Relaxed point defects in BiScO4 (P2/c)

Each is one defect in a periodic cell, named by the atoms that it adds and removes. Nearby atoms may have rearranged, and its site needn't be the most stable one. Unless it was free, the lattice is the bulk crystal's, which may come from another functional.

Sc in place of one O atom (Bi16O63Sc17, charge +1), loosely relaxed in r2SCAN:
96
Lattice="9.8075 -5.8033 0.0175 -9.8075 -5.8033 -0.0175 0.2605 -5.8033 -10.6436" pbc="T T T"
O -1.17 -15.058 -10.307
O -5.682 -12.213 -10.271
O 3.833 -9.282 -10.262
O -1.105 -9.235 -10.261
O -0.758 -6.399 -10.286
O 4.087 -12.298 -10.158
O -0.815 -12.179 -10.227
O -5.998 -9.307 -10.149
Bi 0.426 -16.303 -9.544
Sc -2.155 -13.569 -9.381
Bi -4.508 -10.564 -9.438
Bi 0.311 -10.465 -9.431
Sc -2.213 -7.575 -9.352
Sc 2.66 -13.555 -9.277
Bi 5.114 -10.563 -9.288
Sc 2.712 -7.676 -9.314
O -3.351 -12.134 -8.432
O 1.37 -12.117 -8.394
O 1.542 -9.191 -8.382
O 6.401 -9.172 -8.396
O -3.477 -9.112 -8.392
O 6.416 -11.944 -8.288
O 1.525 -6.347 -8.163
O -5.638 -11.147 -7.784
O -7.7 -9.126 -7.826
O -0.937 -10.785 -7.712
O -0.96 -13.828 -7.586
O 3.913 -10.939 -7.628
O 3.846 -8.117 -7.613
O -1.185 -8.035 -7.623
O -0.819 -5.082 -7.453
Sc 7.242 -9.995 -6.753
Bi 5.262 -6.907 -6.764
Sc 0.333 -15.091 -6.708
Bi 0.137 -12.209 -6.664
Sc -2.308 -9.56 -6.661
Sc 2.707 -9.597 -6.66
Bi -4.861 -7.015 -6.679
Bi 0.169 -6.861 -6.659
Sc -6.836 -10.379 -6.475
O -3.584 -11.025 -5.79
O 6.47 -8.234 -5.795
O 1.283 -13.649 -5.662
O 6.073 -11.175 -5.693
O 1.276 -10.773 -5.676
O -3.344 -8.146 -5.682
O 1.548 -8.027 -5.7
O 1.207 -5.083 -5.63
O 3.856 -6.264 -5.151
O -1.117 -3.556 -5.076
O -6.021 -9.256 -5.016
O -1.068 -12.075 -4.949
O -1.149 -9.237 -4.932
O 3.773 -9.195 -4.898
O -0.977 -6.413 -4.9
O -6.014 -6.35 -4.874
Sc 7.506 -7.766 -4.064
Sc -7.278 -7.718 -4.052
Bi -4.717 -10.6 -4.034
Bi 4.973 -10.619 -3.988
Sc -2.351 -7.739 -4.002
Sc 2.612 -7.707 -3.981
Bi 0.097 -10.497 -3.905
Bi 0.022 -4.837 -3.835
O 6.39 -9.342 -3.169
O 1.182 -12.215 -3.145
O -3.484 -9.296 -3.081
O 6.09 -6.491 -3.135
O -3.701 -6.43 -3.078
O 1.41 -3.513 -3.105
O 1.477 -9.241 -3.03
O 1.208 -6.434 -3.003
O -1.209 -2.396 -2.367
O -1.194 -8.203 -2.283
O -6.215 -8.121 -2.302
O 3.838 -5.229 -2.338
O -1.087 -11.051 -2.246
O 3.643 -8.102 -2.207
O -1.129 -5.279 -2.173
O -5.924 -5.176 -2.23
Bi -4.866 -6.868 -1.382
Sc 2.526 -3.863 -1.366
Sc -2.423 -3.82 -1.373
Bi 0.083 -1.099 -1.396
Sc -2.415 -9.69 -1.322
Sc 2.567 -9.691 -1.316
Bi 0.041 -6.918 -1.281
Bi 4.949 -6.801 -1.322
O -8.487 -5.368 -0.629
O -3.545 -8.111 -0.464
O 1.218 -5.267 -0.451
O -3.678 -5.214 -0.496
O 6.268 -8.102 -0.431
O 6.032 -5.212 -0.399
O 1.328 -2.414 -0.393
O 1.299 -8.246 -0.251

Sc in place of one O atom (Bi16O63Sc17, charge +3), loosely relaxed in r2SCAN:
96
Lattice="9.8075 -5.8033 0.0175 -9.8075 -5.8033 -0.0175 0.2605 -5.8033 -10.6436" pbc="T T T"
O -5.671 -12.217 -10.263
O 3.841 -9.282 -10.292
O -1.102 -9.214 -10.27
O -0.816 -6.411 -10.28
O -0.976 -15.096 -10.178
O 4.075 -12.288 -10.177
O -0.804 -12.182 -10.209
O -6.002 -9.289 -10.13
Bi 0.364 -16.461 -9.426
Sc 2.613 -13.544 -9.378
Bi -4.527 -10.559 -9.427
Bi 0.303 -10.447 -9.436
Sc 2.74 -7.722 -9.369
Sc -2.147 -13.518 -9.311
Bi 5.113 -10.574 -9.308
Sc -2.275 -7.614 -9.336
O -3.394 -12.121 -8.402
O 1.414 -12.115 -8.42
O 1.559 -9.193 -8.393
O 6.411 -9.177 -8.435
O -3.463 -9.128 -8.381
O 6.412 -11.943 -8.27
O 1.408 -6.369 -8.309
O 1.64 -15.186 -8.198
O -5.656 -11.004 -7.71
O -0.89 -10.789 -7.69
O 3.959 -10.903 -7.612
O -1.191 -8.036 -7.616
O 3.807 -8.04 -7.618
O -0.821 -5.045 -7.57
O -1.011 -13.751 -7.514
Sc 7.153 -9.992 -6.765
Bi 0.239 -12.202 -6.68
Sc -2.304 -9.593 -6.651
Sc 2.739 -9.58 -6.668
Bi -4.852 -7.009 -6.661
Bi 5.212 -6.852 -6.725
Sc 0.193 -15.065 -6.644
Bi 0.155 -6.891 -6.644
Sc -6.904 -10.231 -6.448
O 1.55 -13.775 -5.888
O 6.416 -8.24 -5.809
O -3.521 -11.075 -5.722
O -3.353 -8.184 -5.665
O 1.562 -8.016 -5.723
O -3.725 -5.396 -5.675
O 1.166 -5.106 -5.695
O 1.355 -10.802 -5.649
O 3.807 -6.175 -5.161
O -1.154 -3.579 -5.067
O -5.989 -9.227 -4.993
O -0.928 -12.158 -4.929
O -1.129 -9.255 -4.93
O 3.785 -9.173 -4.899
O -1.004 -6.402 -4.932
O -6.006 -6.338 -4.861
Sc 7.477 -7.76 -4.083
Bi -4.7 -10.583 -4.012
Bi 4.964 -10.613 -3.964
Sc -2.353 -7.755 -3.992
Sc -7.241 -7.704 -4.036
Sc 2.628 -7.696 -3.974
Bi 0.127 -10.502 -3.904
Bi 0.017 -4.851 -3.833
O 6.385 -9.334 -3.167
O 1.41 -3.505 -3.154
O 1.241 -12.187 -3.072
O 6.084 -6.494 -3.135
O -3.688 -6.438 -3.061
O -3.438 -9.321 -3.029
O 1.497 -9.245 -3.038
O 1.196 -6.433 -3.024
O -1.225 -2.385 -2.377
O -1.194 -8.21 -2.252
O -6.17 -8.132 -2.3
O 3.835 -5.239 -2.346
O -1.05 -11.039 -2.22
O 3.653 -8.113 -2.21
O -1.146 -5.279 -2.185
O -5.91 -5.187 -2.194
Bi -4.819 -6.881 -1.358
Sc 2.528 -3.872 -1.397
Sc -2.435 -3.815 -1.375
Bi 0.056 -1.1 -1.395
Sc -2.373 -9.688 -1.278
Sc 2.578 -9.685 -1.314
Bi 0.031 -6.89 -1.288
Bi 4.952 -6.803 -1.33
O -8.53 -5.308 -0.451
O -3.661 -5.223 -0.463
O 1.205 -5.243 -0.463
O -3.462 -8.114 -0.414
O 6.247 -8.113 -0.425
O 6.048 -5.21 -0.4
O 1.329 -2.391 -0.431
O 1.331 -8.203 -0.342

Sc in place of one O atom (Bi16O63Sc17, charge +5), loosely relaxed in r2SCAN:
96
Lattice="9.8075 -5.8033 0.0175 -9.8075 -5.8033 -0.0175 0.2605 -5.8033 -10.6436" pbc="T T T"
O -5.67 -12.098 -10.366
O -1.127 -15.137 -10.29
O -5.863 -9.304 -10.324
O -0.888 -6.389 -10.315
O 3.926 -12.161 -10.219
O -1.16 -9.305 -10.224
O 3.666 -9.222 -10.167
O -0.776 -12.35 -10.124
Sc 2.796 -13.748 -9.519
Sc 2.76 -7.411 -9.492
Bi 0.216 -16.377 -9.362
Sc -2.307 -13.617 -9.423
Bi -4.497 -10.546 -9.392
Bi 0.079 -10.612 -9.323
Bi 4.976 -10.535 -9.29
Sc -2.187 -7.662 -9.319
O 1.553 -15.053 -8.447
O -3.461 -12.158 -8.413
O 6.227 -12.144 -8.375
O 6.307 -9.265 -8.391
O 1.343 -6.375 -8.355
O 1.821 -10.611 -8.259
O -3.344 -9.2 -8.337
O -1.099 -14.296 -7.829
O -5.775 -10.901 -7.704
O -0.919 -8.287 -7.663
O 3.737 -7.944 -7.691
O -1.06 -5.339 -7.717
O 3.545 -13.664 -7.524
O -0.846 -11.294 -7.429
O 4.022 -10.921 -7.384
Sc 7.382 -9.862 -6.767
Sc 2.343 -12.05 -6.724
Sc -7.197 -9.735 -6.734
Bi -4.573 -6.91 -6.669
Bi 0.126 -6.774 -6.66
Bi 5.114 -6.717 -6.695
Sc -2.161 -9.738 -6.636
Sc 2.686 -9.282 -6.593
Bi -0.651 -13.137 -6.285
O 1.356 -13.633 -5.889
O 6.649 -7.932 -5.911
O -3.298 -8.172 -5.758
O 1.165 -5.056 -5.775
O 6.168 -11.053 -5.661
O -3.615 -10.942 -5.723
O 1.516 -7.935 -5.701
O 1.432 -10.757 -5.578
O -6.028 -6.436 -5.107
O -6.159 -9.227 -4.997
O 8.621 -9.13 -5.044
O -1.08 -6.307 -4.979
O 3.901 -6.323 -4.99
O -1.124 -9.225 -4.918
O 3.837 -9.1 -4.947
O -1.143 -12.071 -4.655
Bi 4.93 -10.582 -4.027
Bi -4.842 -10.515 -4.012
Sc -2.3 -7.728 -3.965
Bi 0.039 -4.74 -3.993
Bi 0.184 -10.47 -3.937
Sc -7.27 -7.781 -3.917
Sc 2.599 -7.594 -3.898
Sc 7.27 -7.712 -3.849
O -3.769 -6.432 -3.198
O 1.24 -12.165 -3.055
O 6.28 -9.318 -3.124
O -3.513 -9.245 -3.106
O 1.492 -9.18 -3.058
O 1.173 -6.336 -3.069
O 1.342 -3.435 -3.078
O 6.096 -6.307 -2.988
O -6.007 -5.255 -2.356
O -1.153 -5.23 -2.305
O 3.756 -5.215 -2.301
O -1.294 -2.321 -2.288
O -0.987 -10.942 -2.231
O -6.22 -8.145 -2.231
O -1.288 -8.137 -2.228
O 3.667 -8.118 -2.208
Sc -2.46 -9.755 -1.368
Sc 2.504 -9.737 -1.376
Bi -4.823 -6.852 -1.434
Sc -2.446 -3.833 -1.392
Bi 0.036 -1.031 -1.362
Bi 0.027 -6.845 -1.347
Bi 4.919 -6.783 -1.282
Sc 2.417 -3.901 -1.296
O -3.611 -8.187 -0.477
O 1.329 -8.179 -0.455
O -3.641 -5.265 -0.47
O 6.25 -8.106 -0.381
O 1.046 -5.219 -0.391
O -8.555 -5.304 -0.343
O 5.957 -5.175 -0.326
O 1.263 -2.359 -0.34

Sc in place of one O atom (Bi16O63Sc17, charge -1), loosely relaxed in r2SCAN:
96
Lattice="9.8075 -5.8033 0.0175 -9.8075 -5.8033 -0.0175 0.2605 -5.8033 -10.6436" pbc="T T T"
O -1.177 -15.019 -10.331
O -0.867 -12.177 -10.255
O -1.098 -9.239 -10.276
O -0.803 -6.414 -10.329
O 4.064 -12.301 -10.189
O -5.707 -12.202 -10.226
O -5.985 -9.284 -10.19
O 3.79 -9.306 -10.243
Bi 0.396 -16.319 -9.545
Sc -2.189 -13.575 -9.356
Bi -4.57 -10.553 -9.382
Bi 0.298 -10.485 -9.418
Sc -2.2 -7.603 -9.351
Sc 2.6 -13.54 -9.339
Bi 5.071 -10.596 -9.304
Sc 2.672 -7.699 -9.321
O 1.429 -12.071 -8.566
O 6.286 -9.173 -8.46
O -3.442 -12.132 -8.408
O 1.544 -9.206 -8.371
O -3.459 -9.12 -8.39
O 6.397 -11.97 -8.33
O 1.429 -6.416 -8.286
O -7.845 -9.136 -8.012
O -1.213 -14.136 -7.651
O -0.926 -10.825 -7.721
O -5.682 -10.949 -7.637
O 3.923 -10.931 -7.601
O -1.165 -8.059 -7.636
O 3.788 -8.047 -7.583
O -0.83 -5.133 -7.434
Sc 7.24 -9.876 -6.844
Sc 0.273 -15.081 -6.737
Sc -2.253 -9.592 -6.669
Bi -4.811 -6.989 -6.679
Bi 0.181 -6.865 -6.674
Bi 5.171 -6.826 -6.713
Bi 0.216 -12.294 -6.644
Sc 2.683 -9.602 -6.649
Sc -6.892 -10.014 -6.336
O -3.536 -11.038 -5.754
O 6.41 -8.187 -5.791
O 6.116 -11.131 -5.717
O -3.284 -8.117 -5.72
O 1.553 -8.029 -5.702
O 1.222 -5.136 -5.692
O 1.334 -10.787 -5.611
O -8.093 -8.337 -5.648
O 3.839 -6.199 -5.076
O -1.076 -3.51 -5.065
O -5.822 -9.187 -4.867
O -1.119 -9.21 -4.949
O 3.786 -9.173 -4.901
O -0.952 -6.411 -4.889
O -5.983 -6.334 -4.88
O -1.076 -12.053 -4.806
Sc 7.526 -7.752 -4.084
Bi -4.646 -10.624 -3.986
Bi 4.998 -10.608 -4.013
Sc -7.21 -7.727 -3.996
Sc -2.337 -7.721 -4.018
Sc 2.604 -7.707 -3.983
Bi 0.091 -10.505 -3.909
Bi 0.063 -4.832 -3.867
O 1.19 -12.249 -3.151
O 6.387 -9.336 -3.158
O -3.414 -9.296 -3.083
O 6.131 -6.504 -3.091
O -3.698 -6.425 -3.073
O 1.433 -3.534 -3.069
O 1.481 -9.246 -3.038
O 1.214 -6.44 -3.014
O -1.224 -2.395 -2.359
O -1.201 -8.189 -2.297
O -5.931 -5.179 -2.252
O 3.869 -5.236 -2.306
O -1.03 -10.998 -2.185
O -6.186 -8.132 -2.228
O 3.651 -8.11 -2.22
O -1.139 -5.269 -2.227
Bi -4.863 -6.829 -1.353
Sc 2.527 -3.886 -1.351
Sc -2.419 -3.837 -1.372
Bi 0.082 -1.103 -1.406
Sc -2.413 -9.684 -1.311
Sc 2.554 -9.701 -1.331
Bi 0.01 -6.897 -1.295
Bi 4.955 -6.825 -1.316
O -8.47 -5.383 -0.62
O -3.571 -8.109 -0.47
O -3.714 -5.182 -0.458
O 1.156 -5.235 -0.515
O 6.268 -8.116 -0.425
O 6.016 -5.211 -0.409
O 1.319 -2.421 -0.403
O 1.28 -8.248 -0.32

Sc in place of one O atom (Bi16O63Sc17, charge +2, atomic moments summing to 0.9 μB), loosely relaxed in r2SCAN:
96
Lattice="9.8075 -5.8033 0.0175 -9.8075 -5.8033 -0.0175 0.2605 -5.8033 -10.6436" pbc="T T T"
O -5.67 -12.218 -10.256
O 3.834 -9.286 -10.279
O -1.105 -9.227 -10.266
O -0.793 -6.41 -10.299
O -1.084 -15.055 -10.248
O 4.088 -12.299 -10.162
O -0.811 -12.176 -10.217
O -5.999 -9.3 -10.145
Bi 0.411 -16.382 -9.494
Bi -4.52 -10.559 -9.428
Bi 0.308 -10.456 -9.433
Sc 2.722 -7.704 -9.355
Sc 2.632 -13.554 -9.333
Sc -2.154 -13.532 -9.335
Bi 5.112 -10.568 -9.3
Sc -2.24 -7.591 -9.346
O -3.376 -12.12 -8.409
O 1.404 -12.113 -8.408
O 1.553 -9.192 -8.389
O 6.402 -9.171 -8.421
O -3.468 -9.115 -8.39
O 6.42 -11.931 -8.267
O 1.455 -6.361 -8.259
O -7.948 -9.263 -8.026
O -5.636 -11.047 -7.723
O -0.904 -10.789 -7.698
O 3.951 -10.906 -7.608
O 3.817 -8.062 -7.618
O -1.191 -8.034 -7.618
O -0.985 -13.778 -7.548
O -0.818 -5.06 -7.516
Sc 7.182 -10.011 -6.773
Sc 0.237 -15.077 -6.66
Bi 0.208 -12.205 -6.67
Sc -2.305 -9.581 -6.66
Sc 2.725 -9.579 -6.664
Bi -4.857 -7.01 -6.67
Bi 0.162 -6.871 -6.658
Bi 5.231 -6.873 -6.738
Sc -6.883 -10.264 -6.47
O 1.437 -13.71 -5.77
O 6.436 -8.246 -5.809
O -3.537 -11.062 -5.742
O 1.322 -10.78 -5.659
O -3.356 -8.175 -5.677
O 1.555 -8.015 -5.715
O -3.721 -5.4 -5.681
O 1.189 -5.096 -5.663
O 3.829 -6.214 -5.152
O -1.14 -3.572 -5.066
O -6.002 -9.232 -5.001
O -0.989 -12.122 -4.941
O -1.141 -9.247 -4.934
O 3.78 -9.18 -4.898
O -0.989 -6.409 -4.918
O -6.01 -6.341 -4.867
Sc 7.487 -7.765 -4.082
Bi -4.709 -10.591 -4.025
Bi 4.967 -10.616 -3.976
Sc -7.255 -7.707 -4.032
Sc -2.357 -7.746 -4.004
Sc 2.618 -7.698 -3.979
Bi 0.108 -10.498 -3.906
Bi 0.021 -4.849 -3.832
O 6.382 -9.337 -3.166
O 1.204 -12.207 -3.115
O -3.463 -9.308 -3.053
O 6.089 -6.493 -3.134
O -3.693 -6.434 -3.066
O 1.412 -3.513 -3.129
O 1.486 -9.244 -3.036
O 1.201 -6.437 -3.009
O -1.221 -2.396 -2.381
O -1.198 -8.206 -2.273
O -6.19 -8.128 -2.291
O 3.838 -5.236 -2.342
O -1.065 -11.041 -2.232
O 3.644 -8.105 -2.208
O -1.135 -5.28 -2.175
O -5.92 -5.188 -2.213
Bi -4.838 -6.874 -1.365
Sc 2.525 -3.875 -1.384
Sc -2.43 -3.819 -1.375
Bi 0.064 -1.109 -1.4
Sc -2.394 -9.69 -1.302
Sc 2.574 -9.689 -1.32
Bi 0.032 -6.91 -1.281
Bi 4.954 -6.804 -1.328
O -8.484 -5.37 -0.558
O 1.217 -5.268 -0.453
O -3.672 -5.217 -0.476
O -3.499 -8.112 -0.434
O 6.258 -8.109 -0.428
O 6.041 -5.211 -0.399
O 1.32 -2.42 -0.416
O 1.305 -8.241 -0.292

Sc in place of one O atom (Bi16O63Sc17, charge +4, atomic moments summing to 0.9 μB), loosely relaxed in r2SCAN:
96
Lattice="9.8075 -5.8033 0.0175 -9.8075 -5.8033 -0.0175 0.2605 -5.8033 -10.6436" pbc="T T T"
O -5.678 -12.101 -10.361
O -1.124 -15.129 -10.294
O -5.879 -9.302 -10.317
O -1.19 -9.232 -10.298
O -0.892 -6.372 -10.306
O -0.79 -12.322 -10.168
O 3.926 -12.155 -10.214
O 3.667 -9.222 -10.163
Sc 2.785 -13.732 -9.522
Sc 2.754 -7.413 -9.488
Sc -2.269 -13.593 -9.416
Bi -4.508 -10.543 -9.384
Bi 0.211 -16.361 -9.349
Bi 0.086 -10.553 -9.323
Bi 4.986 -10.533 -9.293
Sc -2.191 -7.676 -9.346
O 1.55 -15.039 -8.438
O -3.481 -12.165 -8.419
O 6.245 -12.144 -8.4
O 6.306 -9.254 -8.398
O 1.338 -6.378 -8.357
O -3.345 -9.206 -8.343
O 1.886 -10.652 -8.205
O -1.115 -14.297 -7.82
O -5.793 -10.909 -7.703
O -0.953 -8.264 -7.653
O 3.725 -7.961 -7.689
O -1.052 -5.326 -7.702
O 3.576 -13.671 -7.535
O -0.876 -11.311 -7.43
O 4.084 -10.944 -7.352
Sc 7.391 -9.833 -6.768
Sc 2.378 -12.07 -6.71
Sc -7.196 -9.721 -6.726
Bi -4.526 -6.912 -6.68
Bi 0.119 -6.776 -6.661
Bi 5.103 -6.727 -6.702
Sc -2.155 -9.751 -6.644
Sc 2.671 -9.31 -6.609
Bi -0.597 -13.101 -6.286
O 1.404 -13.666 -5.867
O 6.605 -7.955 -5.893
O -3.3 -8.19 -5.751
O 1.173 -5.063 -5.775
O -3.623 -10.95 -5.736
O 1.506 -7.956 -5.718
O 6.206 -11.058 -5.642
O 1.421 -10.793 -5.566
O -5.997 -6.448 -5.097
O -6.156 -9.233 -4.987
O 3.815 -9.127 -4.952
O 8.627 -9.121 -5.04
O -1.077 -6.314 -4.977
O 3.897 -6.333 -4.989
O -1.127 -9.231 -4.918
O -1.16 -12.072 -4.606
Bi 4.932 -10.59 -4.025
Bi -4.835 -10.521 -4.021
Sc -2.297 -7.731 -3.968
Bi 0.043 -4.741 -3.995
Bi 0.17 -10.491 -3.932
Sc -7.268 -7.779 -3.913
Sc 7.268 -7.709 -3.862
Sc 2.584 -7.612 -3.913
O -3.76 -6.433 -3.188
O 6.265 -9.308 -3.128
O -3.512 -9.249 -3.108
O 1.485 -9.197 -3.062
O 1.162 -6.355 -3.092
O 1.35 -3.439 -3.078
O 1.242 -12.174 -3.035
O 6.088 -6.307 -2.994
O -6.004 -5.252 -2.349
O -1.161 -5.219 -2.324
O 3.751 -5.211 -2.31
O -1.301 -2.311 -2.297
O -0.972 -10.921 -2.194
O -6.214 -8.142 -2.225
O -1.287 -8.134 -2.239
O 3.644 -8.115 -2.214
Sc -2.46 -9.74 -1.364
Sc 2.494 -9.737 -1.373
Bi -4.819 -6.849 -1.427
Sc -2.451 -3.824 -1.394
Bi 0.027 -1.035 -1.354
Bi 0.025 -6.835 -1.347
Bi 4.9 -6.775 -1.29
Sc 2.415 -3.905 -1.294
O -3.601 -8.172 -0.468
O 1.329 -8.185 -0.457
O -3.661 -5.247 -0.471
O 6.216 -8.092 -0.402
O 1.067 -5.228 -0.422
O -8.555 -5.308 -0.327
O 5.945 -5.158 -0.346
O 1.263 -2.36 -0.338

Sc in place of one Bi atom (Bi15O64Sc17, charge -2), loosely relaxed in r2SCAN:
96
Lattice="9.8075 -5.8033 0.0175 -9.8075 -5.8033 -0.0175 0.2605 -5.8033 -10.6436" pbc="T T T"
O -5.782 -12.199 -10.268
O -5.963 -9.289 -10.261
O -0.901 -6.402 -10.254
O -1.126 -15.098 -10.227
O -0.881 -12.205 -10.242
O 4.008 -12.217 -10.222
O -1.084 -9.289 -10.228
O 3.811 -9.282 -10.213
Sc 0.228 -16.33 -9.312
Sc -2.195 -13.615 -9.347
Sc 2.65 -13.615 -9.282
Bi -4.658 -10.583 -9.331
Bi 0.226 -10.577 -9.312
Bi 5.112 -10.584 -9.297
Sc -2.181 -7.679 -9.332
Sc 2.636 -7.679 -9.297
O 1.583 -15.099 -8.402
O -3.554 -12.216 -8.407
O 1.335 -12.206 -8.388
O 6.236 -12.199 -8.36
O -3.357 -9.282 -8.416
O 1.539 -9.289 -8.4
O 6.418 -9.289 -8.368
O 1.353 -6.405 -8.375
O -1.154 -13.917 -7.56
O -5.829 -11.009 -7.601
O -0.941 -10.995 -7.583
O 3.951 -10.994 -7.554
O -6.028 -8.12 -7.567
O -1.157 -8.12 -7.571
O 3.761 -8.117 -7.566
O -0.93 -5.188 -7.572
Bi 0.163 -12.628 -6.66
Sc -7.23 -9.678 -6.726
Sc 7.56 -9.712 -6.663
Sc -2.286 -9.647 -6.672
Sc 2.604 -9.635 -6.652
Bi -4.74 -6.82 -6.653
Bi 0.17 -6.775 -6.712
Bi 5.088 -6.829 -6.651
O 1.471 -13.92 -5.742
O -3.622 -10.998 -5.734
O 1.271 -10.998 -5.73
O 6.179 -11.006 -5.702
O -3.427 -8.119 -5.737
O 1.463 -8.102 -5.741
O 6.386 -8.128 -5.723
O 1.3 -5.202 -5.685
O -1.016 -12.217 -4.941
O -6.118 -9.292 -4.926
O -1.218 -9.306 -4.909
O 3.686 -9.292 -4.902
O -5.917 -6.41 -4.923
O -0.992 -6.431 -4.915
O 3.906 -6.421 -4.916
O -1.217 -3.498 -4.901
Bi -4.807 -10.585 -4.002
Bi 0.094 -10.604 -3.991
Bi 5 -10.585 -3.983
Sc -7.27 -7.761 -4.01
Sc -2.345 -7.762 -3.992
Sc 2.54 -7.744 -3.994
Sc 7.462 -7.742 -3.974
Bi 0.098 -4.801 -3.993
O 1.184 -12.234 -3.07
O -3.497 -9.292 -3.075
O 1.411 -9.303 -3.084
O 6.315 -9.291 -3.066
O -3.697 -6.41 -3.079
O 6.094 -6.421 -3.051
O 1.411 -3.504 -3.076
O 1.21 -6.415 -3.045
O -1.107 -11.006 -2.3
O -6.187 -8.119 -2.265
O -5.987 -5.203 -2.282
O -1.078 -5.196 -2.255
O 3.815 -5.195 -2.251
O -1.277 -8.12 -2.243
O 3.616 -8.129 -2.246
O -1.268 -2.299 -2.244
Sc -2.384 -9.681 -1.274
Sc 2.441 -9.712 -1.303
Bi -4.874 -6.82 -1.35
Bi 0.03 -6.826 -1.327
Bi 4.914 -6.832 -1.316
Sc -2.41 -3.832 -1.333
Sc 2.478 -3.843 -1.313
Bi 0.023 -0.972 -1.272
O 1.123 -10.991 -0.412
O -3.585 -8.12 -0.434
O 1.348 -8.112 -0.426
O 6.241 -8.118 -0.401
O -3.758 -5.192 -0.431
O 1.133 -5.191 -0.401
O 6.021 -5.206 -0.385
O 1.35 -2.317 -0.413

Sc in place of one Bi atom (Bi15O64Sc17, charge -1, atomic moments summing to 0.8 μB), loosely relaxed in r2SCAN:
96
Lattice="9.8075 -5.8033 0.0175 -9.8075 -5.8033 -0.0175 0.2605 -5.8033 -10.6436" pbc="T T T"
O -5.787 -12.194 -10.259
O -0.906 -6.408 -10.259
O -1.131 -15.108 -10.219
O -0.875 -12.223 -10.244
O 4.011 -12.21 -10.237
O -6.007 -9.301 -10.223
O -1.089 -9.301 -10.229
O 3.818 -9.277 -10.217
Sc 0.22 -16.398 -9.318
Sc -2.224 -13.557 -9.335
Sc 2.681 -13.552 -9.296
Bi -4.659 -10.586 -9.321
Bi 0.227 -10.585 -9.315
Bi 5.116 -10.583 -9.308
Sc -2.186 -7.694 -9.33
Sc 2.64 -7.692 -9.299
O 1.583 -15.11 -8.411
O -3.556 -12.211 -8.39
O 1.33 -12.225 -8.383
O 6.24 -12.195 -8.37
O -3.364 -9.278 -8.411
O 1.544 -9.301 -8.401
O 6.459 -9.299 -8.401
O 1.358 -6.405 -8.373
O -1.119 -13.936 -7.588
O -5.836 -11.004 -7.594
O -0.95 -11.002 -7.589
O 3.95 -10.998 -7.571
O -6.033 -8.116 -7.57
O -1.153 -8.126 -7.572
O 3.774 -8.131 -7.571
O -0.92 -5.197 -7.566
Bi 0.157 -12.621 -6.654
Sc -7.186 -9.68 -6.673
Sc 7.572 -9.718 -6.661
Sc -2.288 -9.647 -6.666
Bi -4.735 -6.816 -6.658
Bi 0.175 -6.785 -6.703
Sc 2.605 -9.646 -6.649
Bi 5.078 -6.835 -6.645
O 1.473 -13.926 -5.756
O -3.632 -10.998 -5.732
O 1.264 -10.999 -5.723
O 6.181 -11.001 -5.707
O -3.425 -8.113 -5.737
O 1.469 -8.107 -5.74
O 6.4 -8.127 -5.74
O 1.31 -5.2 -5.689
O -1.025 -12.208 -4.94
O -6.11 -9.278 -4.918
O -1.221 -9.296 -4.906
O 3.691 -9.284 -4.902
O -5.919 -6.402 -4.933
O -0.985 -6.424 -4.913
O 3.9 -6.414 -4.913
O -1.209 -3.489 -4.909
Bi -4.806 -10.583 -4
Bi 0.089 -10.594 -3.984
Bi 5.001 -10.582 -3.985
Sc -7.272 -7.744 -4.009
Sc -2.343 -7.743 -3.993
Sc 2.539 -7.747 -3.99
Sc 7.463 -7.747 -3.977
Bi 0.103 -4.791 -4.001
O 1.178 -12.227 -3.072
O -3.504 -9.277 -3.084
O 1.403 -9.292 -3.076
O 6.31 -9.284 -3.066
O -3.696 -6.401 -3.071
O 6.102 -6.415 -3.055
O 1.414 -3.495 -3.079
O 1.217 -6.406 -3.044
O -1.116 -11.003 -2.295
O -6.19 -8.112 -2.266
O -5.987 -5.198 -2.279
O -1.071 -5.197 -2.261
O 3.825 -5.196 -2.253
O -1.279 -8.121 -2.231
O 3.602 -8.127 -2.227
O -1.275 -2.305 -2.245
Sc -2.425 -9.678 -1.325
Sc 2.429 -9.719 -1.306
Bi -4.879 -6.817 -1.344
Bi 0.036 -6.82 -1.328
Bi 4.924 -6.833 -1.322
Sc -2.411 -3.843 -1.336
Sc 2.483 -3.844 -1.318
Bi 0.019 -0.983 -1.283
O 1.112 -11 -0.419
O -3.582 -8.115 -0.432
O 1.317 -8.131 -0.397
O 6.225 -8.133 -0.395
O -3.757 -5.194 -0.415
O 1.145 -5.199 -0.396
O 6.03 -5.201 -0.391
O 1.347 -2.322 -0.413
